Relaxed point defects in In5SnSb3Te (P1)

Each is one defect in a periodic cell, named by the atoms that it adds and removes. Nearby atoms may have rearranged, and its site needn't be the most stable one. Unless it was free, the lattice is the bulk crystal's, which may come from another functional.

One interstitial S atom (In25SSb15Sn5Te5, charge -2), loosely relaxed in r2SCAN+rVV10:
51
Lattice="-6.5504 -7.3141 7.314 -9.8226 7.3315 -0.0043 -6.5497 -7.3588 -7.3199" pbc="T T T"
In -9.882 -4.314 -6.103
Sn -11.257 -6.659 -5.487
Sn -14.977 0.844 -5.287
In -9.668 -8.807 -4.572
In -13.297 -1.269 -4.559
Sb -8.438 -3.769 -3.724
Sb -14.643 -3.606 -3.679
In -12.914 -5.817 -3.317
In -9.987 1.483 -3.058
In -6.665 -5.884 -3.016
Sb -5.379 -1.035 -2.468
Sb -14.804 -7.729 -2.371
Sb -11.673 -0.66 -2.267
Sb -8.296 -8.04 -2.186
In -12.958 -9.679 -1.607
In -16.352 -2.827 -1.539
In -9.933 -2.785 -1.543
In -3.236 -2.607 -1.387
Te -14.547 -11.786 -0.904
Te -11.537 -5.077 -0.774
Te -18.171 -4.993 -0.803
Te -8.264 2.193 -0.757
Te -5.009 -5.083 -0.744
S -2.723 -0.041 -0.74
In -16.423 -7.233 -0.08
In -6.571 -0.117 -0.099
In -0.301 0.002 -0.034
In -9.71 -7.194 0.142
In -13.165 0 0.059
Sb -18.106 -9.406 0.654
Sb -11.477 -9.294 0.706
Sb -14.769 -2.241 0.724
Sb -8.34 -2.171 0.712
Sb -11.238 4.743 0.815
In -19.887 -4.271 1.522
In -13.166 -4.422 1.603
In -6.668 -4.304 1.552
In -9.81 2.575 1.736
Sn -14.883 -6.541 2.118
Sn -8.176 -6.489 2.313
Sn -11.577 0.534 2.287
In -13.51 -8.895 2.654
In -16.47 -1.421 2.843
In -9.932 -1.596 2.999
Sb -4.91 -3.451 3.598
Sb -18.131 -3.565 3.661
Sb -11.462 -3.835 3.807
In -13.308 1.512 4.256
In -9.989 -6.251 4.425
Sb -14.939 -0.658 5.11
In -13.196 -2.775 5.798

One interstitial S atom (In25SSb15Sn5Te5), loosely relaxed in r2SCAN+rVV10:
51
Lattice="-6.5504 -7.3141 7.314 -9.8226 7.3315 -0.0043 -6.5497 -7.3588 -7.3199" pbc="T T T"
Sb -11.928 -2.749 -6.555
In -9.757 -4.441 -5.878
Sn -14.694 0.747 -5.275
Sn -11.452 -6.555 -5.241
In -9.955 -8.776 -4.466
In -13.292 -1.498 -4.41
Sb -14.869 -3.671 -3.661
Sb -8.176 -3.537 -3.729
In -6.556 -5.787 -3.197
In -10.071 1.37 -3.151
In -13.121 -5.841 -3.148
Sb -14.725 -8.003 -2.331
Sb -8.321 -7.816 -2.343
Sb -11.648 -0.764 -2.239
Sb -5.058 -0.682 -2.246
In -13.035 -10.133 -1.626
In -3.324 -2.799 -1.552
In -16.417 -2.54 -1.623
In -9.831 -2.811 -1.542
Te -18.031 -4.728 -0.851
Te -4.993 -5.06 -0.815
Te -11.556 -5.036 -0.808
Te -8.488 2.061 -0.83
S -18.353 -7.999 -0.547
In -16.164 -6.938 -0.159
In -9.83 -7.272 -0.013
In -6.607 -0.005 0.033
In -0.032 -0.008 0.011
In -13.113 0.043 0.054
Sb -11.501 -9.462 0.631
Sb -14.823 -2.11 0.643
Sb -8.246 -2.199 0.706
Sb -11.562 5.186 0.673
In -19.745 -4.322 1.444
In -6.625 -4.362 1.527
In -13.236 -4.292 1.49
In -10.011 2.984 1.513
Sn -8.243 -6.524 2.125
Sn -14.776 -6.497 2.168
Sn -11.518 0.775 2.19
In -13.151 -8.656 2.783
In -16.517 -1.389 2.791
In -9.906 -1.373 2.87
Sb -4.84 -3.723 3.626
Sb -18.084 -3.598 3.6
Sb -11.512 -3.593 3.621
In -9.954 -5.877 4.211
In -13.108 1.299 4.405
Sb -14.941 -0.768 5.045
In -13.37 -3.039 5.672
Te -8.198 -5.032 6.427

One interstitial S atom (In25SSb15Sn5Te5, charge -1, atomic moments summing to 0.6 μB), loosely relaxed in r2SCAN+rVV10:
51
Lattice="-6.5504 -7.3141 7.314 -9.8226 7.3315 -0.0043 -6.5497 -7.3588 -7.3199" pbc="T T T"
In -9.895 -4.319 -5.988
Sn -11.289 -6.652 -5.4
Sn -14.945 0.796 -5.255
In -9.763 -8.84 -4.519
In -13.239 -1.289 -4.548
Sb -8.349 -3.687 -3.698
Sb -14.635 -3.59 -3.664
In -12.943 -5.823 -3.257
In -6.708 -5.914 -3.049
In -9.979 1.477 -3.046
Sb -5.305 -0.865 -2.439
Sb -14.846 -7.722 -2.35
Sb -11.651 -0.662 -2.257
Sb -8.319 -8.06 -2.187
In -13.063 -9.727 -1.633
In -16.359 -2.825 -1.537
In -9.904 -2.77 -1.532
In -3.336 -2.722 -1.498
Te -14.582 -11.891 -0.832
Te -11.518 -5.067 -0.778
Te -5.073 -5.108 -0.787
Te -18.174 -5.003 -0.817
Te -8.244 2.219 -0.769
S -2.621 -0.228 -0.732
In -6.557 -0.081 -0.053
In -16.43 -7.22 -0.044
In -0.207 -0.062 -0.022
In -13.187 0.017 0.03
In -9.756 -7.233 0.129
Sb -18.078 -9.423 0.653
Sb -11.522 -9.349 0.664
Sb -14.768 -2.225 0.714
Sb -8.321 -2.149 0.716
Sb -11.424 4.706 0.788
In -19.899 -4.307 1.477
In -6.699 -4.328 1.526
In -13.149 -4.391 1.579
In -9.748 2.659 1.694
Sn -14.874 -6.489 2.126
Sn -11.597 0.657 2.226
Sn -8.191 -6.523 2.285
In -13.44 -8.794 2.669
In -16.48 -1.441 2.831
In -9.95 -1.488 2.948
Sb -18.139 -3.599 3.614
Sb -4.976 -3.51 3.616
Sb -11.417 -3.772 3.75
In -13.318 1.496 4.264
In -9.809 -6.084 4.52
Sb -14.913 -0.714 5.085
In -13.133 -2.791 5.773

One interstitial F atom (FIn50Sb30Sn10Te10, charge -1), relaxed in r2SCAN+rVV10:
101
Lattice="-6.5511 -14.6709 -0.003 -3.2763 -7.2907 14.6324 -13.0968 7.3082 -7.3228" pbc="T T T"
In -16.371 -0.034 -7.309
In -13.183 2.927 -5.893
In -16.534 -4.33 -5.799
Sn -18.029 -6.59 -5.185
Sn -14.753 0.748 -5.196
In -13.179 -1.429 -4.498
In -16.48 -8.773 -4.428
Sb -14.765 -3.642 -3.702
Sb -11.512 3.664 -3.714
In -13.173 -5.928 -3.163
In -9.91 1.414 -3.097
Sb -11.578 -0.725 -2.261
Sb -14.848 -8.033 -2.235
In -19.68 -10.183 -1.568
In -13.115 -10.158 -1.578
In -16.388 -2.815 -1.558
In -9.841 -2.842 -1.584
Te -8.266 -12.41 -0.798
Te -18.089 -5.082 -0.811
Te -11.548 -5.099 -0.837
Te -4.987 -5.091 -0.815
Te -14.832 2.242 -0.8
Te -8.256 2.253 -0.81
In -6.583 -14.663 0.042
In -16.38 -7.327 0.031
In -9.819 -7.336 -0.007
In -13.092 0.012 0.014
In -6.546 -0.004 0.006
Sb -5.021 -9.48 0.635
Sb -8.239 -2.173 0.628
Sb -18.091 -9.49 0.655
Sb -11.53 -9.493 0.654
Sb -14.794 -2.159 0.666
Sb -1.706 -2.184 0.67
In -16.487 -11.664 1.477
In -9.953 -11.683 1.485
In -13.217 -4.362 1.479
In -6.67 -4.355 1.473
Sn -11.485 -13.901 2.125
Sn -8.225 -6.557 2.126
Sn -11.455 0.784 2.103
Sn -14.773 -6.555 2.15
In -13.176 -8.725 2.831
In -6.644 -8.726 2.825
In -16.494 -1.415 2.809
In -9.876 -1.39 2.813
In -3.358 -1.408 2.836
In -19.768 -8.806 2.852
Sb -21.201 -11.108 3.643
Sb -14.754 -10.952 3.605
Sb -8.217 -10.955 3.604
Sb -11.463 -3.608 3.568
Sb -4.934 -3.636 3.594
In -13.175 -13.225 4.221
In -6.643 -13.227 4.223
In -9.927 -5.881 4.209
In -3.354 -5.893 4.215
In -16.432 -5.868 4.269
In -19.543 -13.464 4.367
Sb -14.804 -15.386 5.034
Sb -18.131 -7.999 5.034
Sb -8.306 -15.365 5.064
Sb -11.581 -8.018 5.068
Sb -5.033 -8.022 5.055
Sb -14.952 -0.704 5.06
F -11.653 -0.522 5.386
In -16.373 -10.073 5.748
In -12.921 -2.521 5.717
In -9.852 -10.139 5.751
In -6.54 -2.821 5.756
Te -11.537 -12.403 6.513
Te -8.277 -5.064 6.507
Te -14.755 -4.992 6.477
Te -18.086 -12.252 6.58
In -16.588 -14.735 7.13
In -9.842 -14.667 7.335
In -13.136 -7.255 7.313
In -6.566 -7.313 7.328
Sb -11.52 -16.843 7.995
Sb -14.777 -9.459 7.975
Sb -8.252 -9.498 7.979
Sb -11.519 -2.251 8.121
In -13.276 -11.716 8.793
In -6.689 -11.704 8.81
In -9.905 -4.42 8.869
In -3.355 -4.329 8.873
Sn -14.899 -13.921 9.265
Sn -4.949 -6.53 9.437
Sn -8.22 -13.92 9.455
Sn -11.497 -6.599 9.455
In -13.231 -15.99 10.1
In -9.925 -8.769 10.152
Sb -14.725 -18.265 10.936
Sb -11.514 -10.988 10.9
Sb -4.951 -10.952 10.913
In -9.924 -13.231 11.536
In -6.627 -5.878 11.55
Sb -11.596 -15.365 12.345
Sb -8.31 -8.014 12.363
In -9.817 -17.471 12.986
In -6.567 -10.116 13.063

One interstitial F atom (FIn50Sb30Sn10Te10, charge +1), loosely relaxed in r2SCAN+rVV10:
101
Lattice="-6.5511 -14.6709 -0.003 -3.2763 -7.2907 14.6324 -13.0968 7.3082 -7.3228" pbc="T T T"
In -16.469 -4.402 -5.832
In -13.22 2.969 -5.827
Sn -18.044 -6.579 -5.175
Sn -14.756 0.757 -5.184
In -16.474 -8.748 -4.469
In -13.177 -1.411 -4.473
Sb -14.77 -3.621 -3.715
Sb -11.49 3.694 -3.71
In -13.209 -5.891 -3.088
In -9.934 1.424 -3.082
Sb -14.863 -8.032 -2.249
Sb -11.587 -0.704 -2.24
In -19.675 -10.156 -1.572
In -16.41 -2.806 -1.572
In -9.84 -2.801 -1.564
In -13.15 -10.148 -1.544
Te -4.891 -5.058 -0.905
Te -8.263 -12.404 -0.804
Te -18.096 -5.069 -0.809
Te -11.562 -5.042 -0.801
Te -14.819 2.26 -0.806
Te -8.279 2.256 -0.802
In -6.57 -14.648 0.042
In -16.392 -7.314 0.014
In -9.953 -7.338 -0.047
In -13.104 0.022 0.021
In -6.55 0.025 0.023
Sb -18.08 -9.489 0.649
Sb -4.916 -9.529 0.609
Sb -11.549 -9.522 0.683
Sb -8.244 -2.156 0.66
Sb -1.705 -2.155 0.664
Sb -14.815 -2.131 0.651
In -6.533 -4.289 1.35
In -16.5 -11.672 1.489
In -9.932 -11.696 1.489
In -13.267 -4.338 1.473
Sn -7.878 -6.691 1.675
Sn -11.482 -13.899 2.14
Sn -14.785 -6.542 2.135
Sn -11.491 0.787 2.138
In -6.52 -8.829 2.821
In -19.722 -8.729 2.824
In -13.221 -8.716 2.808
In -16.448 -1.381 2.83
In -3.358 -1.405 2.841
In -9.846 -1.335 2.854
F -8.659 -5.856 3.435
Sb -8.202 -10.955 3.595
Sb -14.759 -10.949 3.608
Sb -4.951 -3.625 3.603
Sb -11.557 -3.493 3.589
In -19.741 -13.212 4.228
In -13.169 -13.203 4.227
In -6.641 -13.226 4.236
In -16.459 -5.869 4.232
In -3.356 -5.877 4.223
In -10.314 -5.664 4.8
Sb -18.108 -8.02 5.044
Sb -8.31 -15.357 5.061
Sb -14.848 -15.318 5.1
Sb -11.611 -8.108 5.08
Sb -5.041 -7.991 5.075
Sb -14.885 -0.648 5.075
In -6.589 -2.781 5.739
In -9.79 -10.161 5.773
In -16.391 -10.13 5.753
In -13.17 -2.746 5.79
Te -18.077 -12.394 6.505
Te -11.535 -12.377 6.521
Te -14.808 -5.051 6.514
Te -8.264 -5.005 6.677
In -9.833 -14.646 7.328
In -19.616 -7.306 7.315
In -16.396 -14.629 7.368
In -13.121 -7.31 7.363
In -6.567 -7.33 7.369
Sb -11.539 -16.806 7.965
Sb -14.814 -9.474 7.986
Sb -8.259 -9.482 8.013
Sb -11.539 -2.129 7.999
In -6.665 -11.668 8.816
In -13.223 -11.649 8.82
In -3.404 -4.318 8.804
In -9.981 -4.288 8.936
Sn -8.213 -13.879 9.436
Sn -14.77 -13.855 9.472
Sn -11.5 -6.536 9.473
Sn -4.944 -6.522 9.468
In -13.183 -16.032 10.139
In -9.911 -8.7 10.172
Sb -8.211 -18.257 10.905
Sb -11.485 -10.922 10.932
Sb -4.909 -10.913 10.898
Sb -14.749 -18.235 10.98
In -9.914 -13.192 11.512
In -6.643 -5.855 11.56
Sb -11.577 -15.32 12.378
Sb -8.303 -7.99 12.39
In -9.847 -17.448 13.047
In -6.517 -10.066 13.03

One interstitial F atom (FIn50Sb30Sn10Te10, atomic moments summing to 0.6 μB), loosely relaxed in r2SCAN+rVV10:
101
Lattice="-6.5511 -14.6709 -0.003 -3.2763 -7.2907 14.6324 -13.0968 7.3082 -7.3228" pbc="T T T"
In -16.465 -4.405 -5.83
In -13.239 2.965 -5.83
Sn -18.043 -6.586 -5.185
Sn -14.786 0.763 -5.169
In -16.462 -8.756 -4.48
In -13.203 -1.414 -4.491
Sb -14.76 -3.641 -3.699
Sb -11.497 3.694 -3.716
In -13.179 -5.899 -3.08
In -9.926 1.428 -3.088
Sb -14.858 -8.025 -2.251
Sb -11.607 -0.699 -2.26
In -19.687 -10.167 -1.575
In -13.11 -10.12 -1.562
In -16.433 -2.797 -1.589
In -9.868 -2.804 -1.587
Te -8.274 -12.41 -0.814
Te -18.09 -5.081 -0.806
Te -11.524 -5.065 -0.779
Te -4.969 -5.064 -0.845
Te -14.834 2.245 -0.827
Te -8.269 2.294 -0.808
In -6.556 -14.654 0.01
In -16.392 -7.324 0.018
In -3.273 -7.318 0.019
In -13.124 0.01 0.014
In -6.563 0.04 -0.003
In -9.778 -7.29 0.13
Sb -18.09 -9.495 0.644
Sb -4.938 -9.539 0.609
Sb -14.82 -2.155 0.631
Sb -8.28 -2.113 0.628
Sb -11.511 -9.477 0.693
Sb -1.707 -2.144 0.653
In -6.64 -4.261 1.403
In -16.51 -11.678 1.484
In -9.966 -11.7 1.479
In -13.247 -4.331 1.478
Sn -11.505 -13.902 2.126
Sn -14.77 -6.552 2.128
Sn -11.499 0.783 2.123
Sn -7.977 -6.48 2.406
In -6.596 -8.872 2.778
In -19.733 -8.726 2.818
In -13.205 -8.732 2.84
In -16.46 -1.389 2.804
In -9.911 -1.382 2.834
In -3.351 -1.384 2.831
Sb -14.774 -10.958 3.596
Sb -8.235 -11.002 3.603
Sb -11.524 -3.587 3.594
Sb -4.938 -3.582 3.588
F -6.77 -5.919 4.097
In -19.743 -13.213 4.211
In -13.198 -13.221 4.216
In -6.634 -13.239 4.238
In -16.466 -5.876 4.216
In -10 -5.867 4.234
In -3.421 -5.874 4.217
Sb -18.131 -8.014 5.05
Sb -5.07 -8.018 5.032
Sb -14.867 -0.67 5.043
Sb -14.852 -15.358 5.063
Sb -8.308 -15.355 5.064
Sb -11.612 -8.03 5.071
In -16.4 -10.128 5.739
In -9.853 -10.129 5.746
In -6.593 -2.83 5.739
In -13.144 -2.781 5.753
Te -18.075 -12.402 6.498
Te -11.553 -12.386 6.505
Te -14.826 -5.048 6.511
Te -8.322 -5.038 6.532
In -16.378 -14.652 7.331
In -9.848 -14.645 7.327
In -13.123 -7.295 7.347
In -6.596 -7.278 7.284
Sb -11.556 -16.804 7.98
Sb -14.822 -9.467 7.973
Sb -8.264 -9.462 7.97
Sb -11.543 -2.132 7.981
In -13.234 -11.654 8.801
In -6.687 -11.654 8.797
In -9.959 -4.318 8.809
In -3.417 -4.331 8.788
Sn -8.226 -13.871 9.436
Sn -4.965 -6.543 9.414
Sn -14.768 -13.868 9.456
Sn -11.501 -6.526 9.46
In -9.916 -8.703 10.14
In -13.187 -16.032 10.181
Sb -14.771 -18.258 10.927
Sb -8.219 -18.263 10.885
Sb -11.496 -10.923 10.914
Sb -4.936 -10.919 10.9
In -9.917 -13.189 11.525
In -6.641 -5.859 11.52
Sb -11.559 -15.308 12.436
Sb -8.311 -7.987 12.368
In -9.844 -17.46 13.033
In -6.557 -10.087 13.045

One interstitial B atom (BIn25Sb15Sn5Te5, charge +3), loosely relaxed in r2SCAN+rVV10:
51
Lattice="-6.5504 -7.3141 7.314 -9.8226 7.3315 -0.0043 -6.5497 -7.3588 -7.3199" pbc="T T T"
In -6.658 -7.457 -7.12
In -10.015 -4.444 -5.815
Sn -11.615 -6.603 -5.071
Sn -14.772 0.759 -5.144
In -9.924 -8.722 -4.462
In -13.185 -1.35 -4.315
Sb -8.173 -3.723 -3.834
Sb -14.808 -3.566 -3.633
In -9.968 1.516 -3.081
In -13.394 -5.909 -3.029
In -6.606 -5.941 -2.992
Sb -4.935 -0.508 -2.352
Sb -15.184 -8.09 -2.235
Sb -8.358 -8.004 -2.224
Sb -11.527 -0.649 -2.129
In -9.984 -2.964 -1.84
In -3.329 -2.725 -1.562
In -13.344 -10.227 -1.526
In -16.476 -2.781 -1.505
Te -4.775 -5.16 -0.807
Te -18.137 -5.052 -0.755
Te -11.666 -5.058 -0.764
Te -8.354 2.291 -0.741
Sb -7.731 -2.409 -0.145
In -6.451 0.182 -0.085
In -9.936 -7.285 0.004
In -16.446 -7.199 0.245
In -13.019 -0.083 0.24
Sb -11.647 -9.447 0.599
Sb -14.9 -2.101 0.729
Sb -11.589 5.017 0.734
Sb -18.049 -9.456 0.818
In -6.498 -4.495 1.408
In -19.896 -4.287 1.491
In -13.179 -4.133 1.633
In -9.992 2.849 1.679
In -9.205 -1.712 1.951
Sn -8.274 -6.488 2.074
Sn -14.643 -6.435 2.252
Sn -11.454 0.566 2.551
In -13.194 -8.725 2.868
In -16.576 -1.345 2.887
Sb -18.138 -3.576 3.585
Sb -5.025 -3.535 3.63
B -10.43 -1.138 3.74
Sb -11.457 -3.207 3.804
In -9.87 -5.618 4.165
In -13.417 1.524 4.46
Sb -14.987 -0.683 5.146
In -13.255 -2.693 6.031
Te -8.332 -5.178 6.567

One interstitial B atom (BIn25Sb15Sn5Te5, charge +1), loosely relaxed in r2SCAN+rVV10:
51
Lattice="-6.5504 -7.3141 7.314 -9.8226 7.3315 -0.0043 -6.5497 -7.3588 -7.3199" pbc="T T T"
In -16.262 -0.066 -7.266
In -9.778 -4.742 -5.578
Sn -14.46 0.69 -5.28
Sn -11.619 -6.755 -5.026
In -12.897 -1.568 -4.61
In -9.814 -8.788 -4.452
Sb -14.601 -3.693 -3.78
Sb -8.022 -3.676 -3.644
In -9.893 1.312 -3.252
In -6.281 -5.827 -3.12
In -13.327 -6.105 -2.885
Sb -8.115 -7.852 -2.364
Sb -11.505 -0.791 -2.27
Sb -5.08 -0.747 -2.26
Sb -15.091 -8.208 -1.886
In -16.111 -2.554 -1.698
In -9.79 -2.912 -1.551
In -3.267 -2.824 -1.564
In -13.136 -10.246 -1.411
Te -18.505 -4.074 -1.163
Te -8.237 2.167 -0.882
Te -11.443 -5.199 -0.804
Te -4.845 -5.109 -0.704
In -18.278 -6.805 -0.591
B -16.362 -7.988 0.031
In -9.644 -7.399 0.004
In -6.563 -0.047 0.047
In -12.939 -0.064 0.06
Sb -17.616 -9.788 0.686
Sb -11.525 -9.406 0.746
Sb -14.659 -2.208 0.672
Sb -8.332 -2.148 0.732
Sb -11.461 5.151 0.658
In -13.374 -4.646 1.324
In -6.746 -4.345 1.435
In -9.866 2.943 1.467
In -19.681 -4.189 1.554
Sn -15.151 -6.835 1.681
Sn -8.087 -6.642 2.212
Sn -11.362 0.73 2.206
In -13.294 -8.621 2.792
In -16.202 -1.403 2.915
In -9.985 -1.571 3.012
Sb -11.607 -3.864 3.493
Sb -5.106 -3.494 3.558
Sb -17.878 -3.583 3.664
In -13.307 1.609 3.991
In -9.882 -5.99 4.239
Sb -14.499 -0.714 5.239
In -12.892 -3.023 5.852
Te -8.229 -5.211 6.578

One interstitial B atom (BIn25Sb15Sn5Te5, charge -1), loosely relaxed in r2SCAN+rVV10:
51
Lattice="-6.5504 -7.3141 7.314 -9.8226 7.3315 -0.0043 -6.5497 -7.3588 -7.3199" pbc="T T T"
In -9.833 -4.361 -5.753
Sn -11.38 -6.649 -5.351
Sn -14.803 0.812 -5.099
In -9.817 -8.781 -4.451
In -13.204 -1.392 -4.498
Sb -14.669 -3.652 -3.657
Sb -8.532 -3.587 -3.376
In -13.089 -5.969 -3.288
In -6.8 -5.777 -3.121
In -9.811 1.453 -3.021
Sb -5.041 -0.631 -2.447
Sb -11.572 -0.665 -2.277
Sb -8.088 -8.189 -2.246
Sb -14.705 -7.959 -2.118
In -13.087 -10.222 -1.601
In -3.224 -2.635 -1.637
In -16.079 -2.837 -1.336
Te -11.273 -5.357 -1.129
Te -5.055 -4.781 -0.901
Te -17.977 -5.063 -0.819
Te -8.213 2.301 -0.743
In -10.996 -2.526 -0.189
In -13.147 0.405 -0.168
In -6.511 -0.033 -0.112
In -9.701 -7.527 -0.044
In -13.166 -14.479 0.057
In -16.429 -7.367 0.069
Sb -11.496 -9.608 0.638
Sb -8.28 -2.13 0.595
Sb -11.464 5.243 0.627
Sb -18.089 -9.552 0.676
Sb -14.554 -1.829 0.91
In -13.158 -5.031 1.042
B -12.627 -2.883 1.407
In -19.689 -4.417 1.47
In -6.713 -4.312 1.464
In -9.932 3.064 1.575
Sn -11.437 0.799 2.048
Sn -8.27 -6.518 2.115
Sn -14.772 -6.877 2.232
In -13.228 -9.128 2.84
In -9.624 -1.179 2.914
In -16.461 -1.282 2.962
Sb -11.652 -3.138 3.441
Sb -4.91 -3.625 3.547
Sb -17.952 -3.609 3.58
In -10.19 -5.626 3.955
In -13.105 1.463 4.181
Sb -14.858 -0.537 5.164
In -13.18 -2.705 5.788
Te -8.405 -4.984 6.368

One interstitial B atom (BIn25Sb15Sn5Te5, atomic moments summing to 0.5 μB), loosely relaxed in r2SCAN+rVV10:
51
Lattice="-6.5504 -7.3141 7.314 -9.8226 7.3315 -0.0043 -6.5497 -7.3588 -7.3199" pbc="T T T"
In -9.768 -4.738 -5.584
Sn -14.395 0.665 -5.346
Sn -11.607 -6.752 -5.028
In -12.864 -1.597 -4.596
In -9.825 -8.804 -4.429
Sb -14.603 -3.706 -3.805
Sb -8.015 -3.673 -3.64
In -9.9 1.316 -3.264
In -6.26 -5.846 -3.178
In -13.334 -6.107 -2.896
Sb -8.12 -7.833 -2.368
Sb -5.059 -0.753 -2.253
Sb -11.499 -0.785 -2.245
Sb -15.111 -8.173 -1.875
In -16.137 -2.569 -1.738
In -13.162 -10.218 -1.454
In -9.777 -2.906 -1.542
In -3.257 -2.829 -1.537
Te -18.46 -4.114 -1.138
Te -8.215 2.178 -0.909
Te -11.461 -5.178 -0.812
Te -4.855 -5.114 -0.721
In -18.497 -6.858 -0.253
B -16.377 -7.899 0.027
In -22.775 -7.407 -0.004
In -9.681 -7.398 -0.005
In -6.556 -0.043 0.044
In -12.96 -0.055 0.072
Sb -14.684 -2.209 0.629
Sb -17.565 -9.764 0.674
Sb -11.566 -9.404 0.732
Sb -8.306 -2.16 0.743
Sb -11.45 5.161 0.676
In -13.375 -4.622 1.34
In -9.854 2.937 1.434
In -6.715 -4.359 1.454
In -19.702 -4.154 1.552
Sn -15.138 -6.825 1.683
Sn -8.102 -6.65 2.183
Sn -11.364 0.743 2.195
In -13.298 -8.605 2.81
In -16.238 -1.431 2.878
In -9.974 -1.544 3.008
Sb -11.588 -3.848 3.498
Sb -5.059 -3.554 3.58
Sb -17.915 -3.593 3.662
In -13.228 1.575 4.082
In -9.87 -5.99 4.235
Sb -14.554 -0.75 5.128
In -12.881 -2.97 5.848
Te -8.205 -5.219 6.575

One interstitial B atom (BIn25Sb15Sn5Te5, charge +2, atomic moments summing to 0.6 μB), loosely relaxed in r2SCAN+rVV10:
51
Lattice="-6.5504 -7.3141 7.314 -9.8226 7.3315 -0.0043 -6.5497 -7.3588 -7.3199" pbc="T T T"
In -6.672 -7.439 -7.13
In -10.032 -4.43 -5.842
Sn -11.619 -6.585 -5.059
Sn -14.79 0.766 -5.137
In -9.956 -8.731 -4.446
In -13.211 -1.366 -4.328
Sb -8.186 -3.723 -3.852
Sb -14.83 -3.576 -3.619
In -13.426 -5.937 -3.022
In -6.612 -5.935 -2.983
In -9.956 1.514 -3.037
Sb -4.918 -0.504 -2.354
Sb -15.226 -8.069 -2.188
Sb -8.366 -8.004 -2.218
Sb -11.548 -0.658 -2.142
In -9.995 -2.963 -1.848
In -13.357 -10.172 -1.529
In -16.482 -2.782 -1.484
In -3.32 -2.728 -1.541
Te -4.756 -5.181 -0.795
Te -11.671 -5.063 -0.767
Te -18.162 -5.029 -0.727
Te -8.344 2.312 -0.711
Sb -7.654 -2.433 -0.253
In -6.436 0.193 -0.083
In -9.938 -7.289 0.014
In -16.459 -7.193 0.248
In -12.984 -0.103 0.25
Sb -11.659 -9.441 0.621
Sb -14.893 -2.104 0.739
Sb -18.083 -9.444 0.819
Sb -11.593 5.031 0.76
In -6.493 -4.495 1.406
In -19.899 -4.281 1.509
In -13.179 -4.15 1.639
In -10.019 2.833 1.689
In -9.071 -1.775 1.895
Sn -8.268 -6.493 2.08
Sn -14.682 -6.425 2.263
Sn -11.449 0.543 2.556
In -13.212 -8.703 2.884
In -16.561 -1.345 2.906
Sb -18.129 -3.579 3.605
B -10.335 -1.206 3.622
Sb -5.049 -3.545 3.654
Sb -11.476 -3.216 3.801
In -9.882 -5.599 4.151
In -13.366 1.522 4.407
Sb -14.991 -0.647 5.166
In -13.248 -2.679 5.989
Te -8.336 -5.148 6.554
